Relaxed point defects in MgP2 (Pna21)

Each is one defect in a periodic cell, named by the atoms that it adds and removes. Nearby atoms may have rearranged, and its site needn't be the most stable one. Unless it was free, the lattice is the bulk crystal's, which may come from another functional.

V in place of one P atom (Mg16P31V, atomic moments summing to 2.8 μB), loosely relaxed in r2SCAN:
48
Lattice="0 10.7454 0 -9.8448 5.3727 0 0 5.3727 10.4855" pbc="T T T"
Mg -8.357 11.62 0.007
Mg -3.422 7.451 0.071
Mg -8.322 6.032 0.155
P -4.915 4.133 0.784
P -9.792 14.743 0.754
P -4.863 9.422 0.899
P -3.578 5.507 1.786
P -8.533 8.039 1.81
P -3.773 11.034 1.831
P -8.642 13.273 1.868
Mg -1.095 4.469 2.113
Mg -1.455 10.273 2.628
Mg -6.352 13.993 2.69
Mg -6.281 8.47 2.783
P -0.072 6.797 3.295
P -9.83 17.706 3.258
P -4.76 6.491 3.415
P -5.018 11.933 3.439
P -1.249 3.034 4.298
P -1.23 8.315 4.393
P -6.075 15.858 4.446
P -6.158 10.429 4.51
Mg -3.468 12.913 5.231
Mg -8.398 16.73 5.174
Mg -8.448 11.352 5.27
Mg -3.455 7.473 5.368
P -0.089 3.995 5.944
P -0.003 9.322 5.945
P -4.874 9.513 6.076
P -4.931 14.868 6.055
P -3.727 11.063 7.047
P -8.713 18.625 6.954
P -8.8 13.254 7.235
P -3.899 16.375 7.224
Mg -6.462 8.626 7.895
Mg -1.484 10.247 7.854
Mg -6.384 13.859 7.901
Mg -1.542 15.591 7.914
P -0.046 12.29 8.573
P -4.933 11.956 8.672
P -5.302 17.189 8.745
P -0.236 6.964 8.801
P -6.137 10.48 9.696
P -1.189 13.763 9.696
P -1.44 8.59 9.758
V -8.785 14.154 9.899
P -6.306 15.587 9.888
Mg -3.624 7.486 10.465

V in place of one P atom (Mg16P31V, charge +2, atomic moments summing to 1.9 μB), loosely relaxed in r2SCAN:
48
Lattice="0 10.7454 0 -9.8448 5.3727 0 0 5.3727 10.4855" pbc="T T T"
Mg -3.521 7.553 0.043
Mg -3.408 2.129 0.101
Mg -8.343 11.414 0.071
P -4.825 4.148 0.76
P -0.032 9.459 0.832
P -4.92 9.556 0.792
P -9.446 9.19 0.901
V -9.653 6.796 0.974
P -3.689 5.664 1.813
P -8.662 13.313 1.832
P -3.744 11.024 1.878
Mg -1.349 4.879 2.594
Mg -6.431 8.598 2.613
Mg -6.365 14.055 2.631
Mg -1.524 10.25 2.88
P -4.988 6.607 3.341
P -0.033 6.953 3.386
P -5.021 12.001 3.389
P -9.719 17.616 3.376
P -1.128 2.976 4.378
P -6.162 10.478 4.422
P -6.136 15.87 4.437
P -1.153 8.382 4.56
Mg -3.479 7.541 5.199
Mg -8.379 11.359 5.25
Mg -3.473 12.941 5.225
Mg -8.34 16.715 5.37
P -4.846 9.556 5.942
P -9.82 9.34 5.99
P -4.902 14.925 6.004
P -9.739 14.669 6.133
P -3.755 5.711 6.994
P -3.697 11.047 7.013
P -8.591 13.126 7.148
P -8.658 18.699 7.229
Mg -1.58 4.877 7.783
Mg -6.148 8.612 7.868
Mg -1.457 10.255 7.925
Mg -6.331 14.012 7.945
P -4.924 11.979 8.599
P -0.056 6.835 8.671
P -0.109 12.333 8.744
P -4.856 17.368 8.675
Mg -8.493 10.099 9.301
P -6.061 10.537 9.724
P -1.276 13.885 9.701
P -6.098 15.922 9.691
P -1.001 8.376 9.899

V in place of one P atom (Mg16P31V, charge +4), loosely relaxed in r2SCAN:
48
Lattice="0 10.7454 0 -9.8448 5.3727 0 0 5.3727 10.4855" pbc="T T T"
Mg -3.368 2.127 0.095
P -4.903 4.124 0.612
P -4.805 9.492 0.705
P -9.819 14.601 0.742
P -3.776 5.67 1.611
P -9.049 8.496 1.577
P -8.652 13.01 1.625
P -3.783 10.964 1.929
Mg -1.54 4.788 2.244
Mg -6.417 8.426 2.326
Mg -6.409 13.936 2.457
Mg -1.54 9.908 2.648
P -5 6.533 3.226
P -9.712 11.941 3.233
P -9.585 7.21 3.285
P -5.226 11.868 3.34
V -8.885 9.743 3.675
P -1.117 3.191 4.34
P -6.431 10.302 4.339
P -6.095 15.748 4.286
P -1.092 8.046 4.429
Mg -3.532 7.441 5.119
Mg -3.643 12.847 5.17
Mg -8.263 16.615 5.176
Mg -8.415 11.63 5.637
P -5.101 9.379 5.878
P -9.819 14.647 5.885
P -4.872 14.905 5.929
P -9.697 9.321 5.988
P -3.859 10.878 6.854
P -3.72 5.675 6.966
P -8.65 18.422 6.969
P -8.739 13.402 7.342
Mg -1.53 10.196 7.746
Mg -1.475 4.964 7.875
Mg -6.396 8.491 7.897
Mg -6.291 14.031 7.865
P -4.995 11.904 8.451
P -0.135 12.218 8.507
P -4.847 17.344 8.632
P -0.226 7.123 8.841
P -6.162 10.462 9.568
P -1.203 13.781 9.561
P -6.028 15.845 9.656
Mg -3.469 12.878 10.289
Mg -8.369 16.619 10.261
P -0.826 8.605 10.364
Mg -8.435 11.223 10.366

V in place of one P atom (Mg16P31V, charge -2, atomic moments summing to 2.6 μB), loosely relaxed in r2SCAN:
48
Lattice="0 10.7454 0 -9.8448 5.3727 0 0 5.3727 10.4855" pbc="T T T"
Mg -3.212 7.191 0.025
Mg -3.385 2.412 0.059
P -9.683 14.598 0.691
P -4.695 9.472 0.752
P -5.048 4.201 0.883
P -8.562 7.853 1.701
P -8.649 12.987 1.731
P -3.624 11.077 1.756
P -3.852 5.65 1.994
Mg -1.48 4.716 2.455
Mg -1.324 10.251 2.537
Mg -6.313 8.553 2.567
Mg -6.455 13.909 2.701
P -0.125 6.777 3.291
P -9.709 17.597 3.299
P -4.894 11.967 3.375
P -5.088 6.547 3.562
P -1.16 2.928 4.318
P -1.21 8.341 4.35
P -6.067 10.445 4.367
P -6.159 15.713 4.581
Mg -8.374 11.266 5.122
Mg -8.386 16.674 5.248
Mg -3.455 7.487 5.285
Mg -3.4 12.877 5.255
P -9.808 9.31 5.88
P -9.774 14.636 5.928
P -4.864 9.515 6
P -4.82 14.85 6.12
P -8.59 13.087 6.921
P -8.589 18.599 6.941
P -3.673 10.996 7.032
P -3.695 16.408 7.127
Mg -1.344 4.87 7.843
Mg -6.353 8.613 7.893
Mg -1.362 10.146 7.88
Mg -6.37 13.939 7.944
P -0.015 6.89 8.538
P -9.808 17.627 8.477
P -4.883 11.947 8.649
P -4.931 17.362 8.72
P -1.113 13.731 9.594
P -6.128 10.494 9.663
P -6.075 15.811 9.755
V -0.23 8.392 10.393
P -1.793 10.028 10.378
Mg -8.6 16.42 10.431
Mg -8.386 11.335 10.452

V in place of one P atom (Mg16P31V, charge -4, atomic moments summing to 1.6 μB), loosely relaxed in r2SCAN:
48
Lattice="0 10.7454 0 -9.8448 5.3727 0 0 5.3727 10.4855" pbc="T T T"
Mg -3.187 7.16 0.042
P -1.398 4.64 0.238
P -7.736 8.326 0.306
P -9.638 14.547 0.64
P -4.49 9.639 0.703
V -0.109 2.704 0.787
P -5.064 4.105 0.829
P -8.651 12.915 1.718
P -3.526 11.222 1.808
P -4.001 5.638 1.965
Mg -6.26 8.623 2.317
Mg -1.234 10.342 2.5
Mg -1.696 4.833 2.682
Mg -6.473 13.865 2.718
P -0.006 1.789 3.124
P -0.176 6.808 3.303
P -4.883 11.969 3.414
P -5.258 6.556 3.501
P -1.201 8.403 4.341
P -6.079 10.392 4.282
P -1.3 3.01 4.473
P -6.297 15.719 4.576
Mg -8.369 11.274 5.088
Mg -8.606 16.701 5.073
Mg -3.496 7.524 5.156
Mg -3.523 12.879 5.399
P -9.819 9.313 5.987
P -4.909 9.489 5.974
P -9.802 14.619 6.013
P -4.94 14.915 6.192
P -8.27 13.194 6.61
P -8.633 18.488 6.937
P -3.639 5.713 6.984
P -3.632 10.868 7.089
Mg -6.364 8.515 7.838
Mg -1.42 4.885 7.99
Mg -1.313 9.605 8.195
Mg -6.472 13.983 8.219
P -9.827 17.427 8.478
P -4.741 17.488 8.643
P -4.891 11.869 8.653
P -0.952 6.931 9.344
P -6.163 10.391 9.605
P -1.073 13.592 9.56
P -5.902 16.036 9.736
Mg -8.503 11.342 9.997
Mg -3.133 7.795 10.481
Mg -8.606 16.21 10.475

V in place of one P atom (Mg16P31V, charge -3, atomic moments summing to 0.9 μB), loosely relaxed in r2SCAN:
48
Lattice="0 10.7454 0 -9.8448 5.3727 0 0 5.3727 10.4855" pbc="T T T"
Mg -3.401 7.469 0.035
Mg -8.558 10.814 0.01
Mg -3.154 2.387 0.051
P -1.313 4.314 0.18
P -7.766 8.373 0.303
P -4.587 9.711 0.737
P -9.444 14.373 0.669
P -5.104 4.159 0.757
V -0.065 2.493 0.868
P -8.632 12.713 1.812
P -3.997 5.68 1.855
P -3.55 11.235 1.861
Mg -1.119 10.39 2.24
Mg -6.338 8.649 2.363
Mg -1.706 4.861 2.6
Mg -6.498 13.877 2.636
P -9.76 7.121 3.189
P -5.211 6.594 3.441
P -0.172 6.72 3.425
P -4.933 11.989 3.414
P -1.162 8.408 4.347
P -6.102 10.408 4.311
P -1.265 2.989 4.408
P -6.244 15.765 4.526
Mg -3.449 7.56 5.127
Mg -8.61 16.578 5.144
Mg -8.384 11.208 5.184
Mg -3.506 12.917 5.314
P -0.005 3.881 6.03
P -4.901 9.505 5.968
P -4.865 14.969 6.122
P -0.002 9.136 6.157
P -8.31 13.063 6.843
P -3.598 5.758 6.99
P -3.71 10.979 7.046
P -8.647 18.437 6.965
Mg -6.375 8.556 7.846
Mg -1.488 10.062 8.087
Mg -6.366 14.117 8.1
Mg -1.474 15.47 8.071
P -9.81 17.416 8.544
P -4.961 11.945 8.625
P -4.699 17.551 8.63
Mg -8.415 11.892 9.188
P -6.245 10.475 9.563
P -1.057 13.509 9.705
P -5.904 16.119 9.709
P -0.964 6.286 10.011

V in place of one P atom (Mg16P31V, charge -1, atomic moments summing to 2.2 μB), loosely relaxed in r2SCAN:
48
Lattice="0 10.7454 0 -9.8448 5.3727 0 0 5.3727 10.4855" pbc="T T T"
Mg -3.241 7.258 0.034
Mg -3.391 2.394 0.058
P -4.708 9.481 0.743
P -9.677 14.59 0.692
P -5.036 4.188 0.864
P -8.599 7.931 1.717
P -3.618 11.067 1.748
P -8.652 12.977 1.739
P -3.861 5.654 1.969
Mg -1.52 4.736 2.507
Mg -1.338 10.225 2.541
Mg -6.299 8.581 2.57
Mg -6.438 13.883 2.685
P -0.124 6.777 3.306
P -9.753 17.613 3.306
P -4.869 11.965 3.366
P -5.098 6.549 3.53
P -1.16 2.935 4.339
P -1.206 8.337 4.362
P -6.055 10.46 4.368
P -6.16 15.708 4.548
Mg -8.358 11.274 5.119
Mg -8.38 16.668 5.247
Mg -3.469 7.492 5.268
Mg -3.401 12.86 5.268
P -9.787 9.314 5.886
P -9.779 14.629 5.95
P -4.872 9.512 6
P -4.813 14.859 6.091
P -8.581 13.095 6.934
P -8.588 18.594 6.947
P -3.676 10.98 7.044
P -3.703 5.67 7.11
Mg -1.373 4.855 7.832
Mg -6.349 8.606 7.893
Mg -1.373 10.153 7.894
Mg -6.344 13.951 7.928
P -0.045 6.909 8.539
P -9.825 17.631 8.474
P -4.872 11.957 8.643
P -4.935 17.357 8.711
P -1.114 13.734 9.596
P -6.106 10.497 9.658
P -6.086 15.814 9.746
V -0.224 8.295 10.408
P -1.687 9.997 10.423
Mg -8.354 11.309 10.444
Mg -8.616 16.423 10.419

V in place of one P atom (Mg16P31V, charge +1, atomic moments summing to 2.4 μB), loosely relaxed in r2SCAN:
48
Lattice="0 10.7454 0 -9.8448 5.3727 0 0 5.3727 10.4855" pbc="T T T"
Mg -8.365 11.406 0.047
Mg -3.338 2.099 0.116
Mg -3.526 7.555 0.061
P -4.784 4.129 0.771
P -4.981 9.527 0.818
P -0.006 9.47 0.822
P -9.455 9.271 0.92
V -9.714 6.802 0.95
P -3.688 5.669 1.839
P -8.666 13.305 1.825
P -3.745 10.974 1.878
Mg -1.33 4.865 2.619
Mg -6.674 8.536 2.554
Mg -6.362 14.038 2.623
Mg -1.458 10.304 2.883
P -5.039 6.622 3.325
P -0.035 6.96 3.395
P -5.015 11.976 3.385
P -9.667 17.626 3.417
P -1.122 2.99 4.41
P -6.184 10.455 4.389
P -6.147 15.86 4.438
P -1.155 8.398 4.556
Mg -3.493 7.547 5.165
Mg -3.449 12.93 5.216
Mg -8.375 11.365 5.251
Mg -8.355 16.716 5.384
P -4.878 9.54 5.931
P -9.811 9.362 5.998
P -4.886 14.922 5.996
P -9.732 14.673 6.135
P -3.732 5.712 6.978
P -3.703 11.025 6.985
P -8.581 13.132 7.144
P -8.666 18.71 7.245
Mg -1.555 4.892 7.8
Mg -6.155 8.588 7.875
Mg -1.456 10.246 7.927
Mg -6.319 14.009 7.938
P -4.901 11.965 8.594
P -0.044 6.84 8.67
P -0.134 12.343 8.736
P -4.818 17.364 8.681
Mg -8.463 10.152 9.334
P -6.017 10.508 9.72
P -1.286 13.895 9.72
P -6.093 15.93 9.679
P -0.967 8.424 9.883

V in place of one P atom (Mg16P31V, charge +3, atomic moments summing to 0.9 μB), loosely relaxed in r2SCAN:
48
Lattice="0 10.7454 0 -9.8448 5.3727 0 0 5.3727 10.4855" pbc="T T T"
Mg -3.367 2.165 0.033
P -4.923 4.127 0.612
P -4.801 9.519 0.704
P -9.751 14.59 0.74
P -9.042 8.293 1.542
P -3.798 5.663 1.622
P -8.628 13.001 1.704
P -3.689 11.007 1.828
Mg -1.577 4.748 2.271
Mg -6.375 8.532 2.415
Mg -6.373 13.912 2.492
Mg -1.458 10.018 2.61
P -5.007 6.543 3.243
P -9.73 7.072 3.271
P -5.06 11.892 3.318
P -9.833 11.988 3.275
V -8.991 9.606 3.646
P -1.243 3.061 4.331
P -6.125 15.768 4.299
P -1.149 8.136 4.391
P -6.315 10.428 4.352
Mg -3.531 7.466 5.138
Mg -3.611 12.848 5.202
Mg -8.315 16.624 5.173
Mg -8.314 11.569 5.527
P -5.012 9.44 5.891
P -9.831 14.635 5.897
P -4.91 14.898 5.939
P -9.807 9.291 5.964
P -3.794 10.916 6.927
P -3.745 5.664 6.968
P -8.66 18.465 6.958
P -8.743 13.315 7.269
Mg -6.394 8.552 7.847
Mg -1.485 10.208 7.773
Mg -1.506 4.927 7.883
Mg -6.333 14.014 7.866
P -4.998 11.916 8.489
P -0.109 12.226 8.512
P -4.893 17.355 8.609
P -0.214 7.057 8.796
P -6.194 10.474 9.575
P -1.176 13.764 9.603
P -6.051 15.847 9.652
P -0.799 8.569 10.297
Mg -3.468 12.887 10.322
Mg -8.358 16.673 10.293
Mg -8.419 11.302 10.442
